Relaxed point defects in TaTi2B6 (P6/mmm)

Each is one defect in a periodic cell, named by the atoms that it adds and removes. Nearby atoms may have rearranged, and its site needn't be the most stable one. Unless it was free, the lattice is the bulk crystal's, which may come from another functional.

One B vacancy (B53Ta9Ti18), relaxed in r2SCAN:
80
Lattice="7.9209 -4.5732 -3.2469 0 9.1463 -3.2469 7.9209 4.5732 3.2469" pbc="T T T"
Ta 7.933 4.573 -6.469
B 7.035 3.033 -4.871
B 8.793 3.027 -4.871
B 6.149 4.573 -4.87
B 7.035 6.114 -4.87
B 8.793 6.119 -4.87
Ti 7.918 1.524 -3.253
Ti 5.278 3.047 -3.252
Ti 10.562 3.048 -3.259
Ta 7.933 4.573 -3.272
Ti 10.56 6.098 -3.259
Ti 7.919 7.624 -3.253
Ti 7.918 -1.524 -3.241
Ta 5.281 0 -3.247
Ta 2.64 4.573 -3.242
Ti 5.279 6.099 -3.248
Ti 2.639 7.621 -3.235
Ti 13.2 7.62 -3.246
Ta 5.279 9.148 -3.241
B 9.693 4.573 -1.667
B 4.388 -1.53 -1.617
B 6.157 -1.531 -1.623
B 9.67 -1.544 -1.624
B 11.447 -1.535 -1.623
B 3.508 0.002 -1.616
B 7.053 0.001 -1.624
B 8.79 0.006 -1.625
B 12.337 0.001 -1.622
B 4.393 1.533 -1.618
B 6.167 1.537 -1.624
B 9.674 1.541 -1.629
B 11.445 1.541 -1.632
B 1.753 3.033 -1.618
B 3.524 3.032 -1.615
B 7.04 3.038 -1.63
B 8.806 3.039 -1.632
B 12.314 3.04 -1.629
B 14.087 3.037 -1.623
B 0.869 4.567 -1.622
B 4.417 4.572 -1.625
B 6.162 4.572 -1.641
B 11.429 4.571 -1.631
B 14.974 4.572 -1.623
B 1.749 6.117 -1.623
B 3.526 6.108 -1.624
B 7.042 6.107 -1.63
B 8.807 6.108 -1.632
B 12.309 6.103 -1.63
B 14.078 6.104 -1.624
B 4.387 7.62 -1.624
B 6.172 7.606 -1.625
B 9.673 7.609 -1.629
B 11.442 7.606 -1.632
B 3.518 9.146 -1.623
B 7.052 9.146 -1.623
B 8.79 9.146 -1.623
B 12.331 9.146 -1.623
B 4.387 10.672 -1.623
B 6.172 10.686 -1.622
B 9.673 10.683 -1.618
B 11.442 10.687 -1.615
Ta 10.56 0 -0.005
Ti 2.642 1.525 0.012
Ti 7.918 1.523 0
Ti 13.199 1.526 0.005
Ti 5.283 3.05 0.005
Ti 10.559 3.051 0
Ta 2.64 4.573 0
Ta 7.925 4.573 0
Ti 5.283 6.097 -0.005
Ti 10.559 6.095 0
Ti 7.918 7.623 0
Ta 5.279 9.145 -0.006
Ti 7.919 10.669 0.006
B 7.042 3.039 1.63
B 8.807 3.038 1.632
B 6.162 4.574 1.641
B 7.04 6.109 1.63
B 8.806 6.107 1.632
B 9.693 4.573 1.667
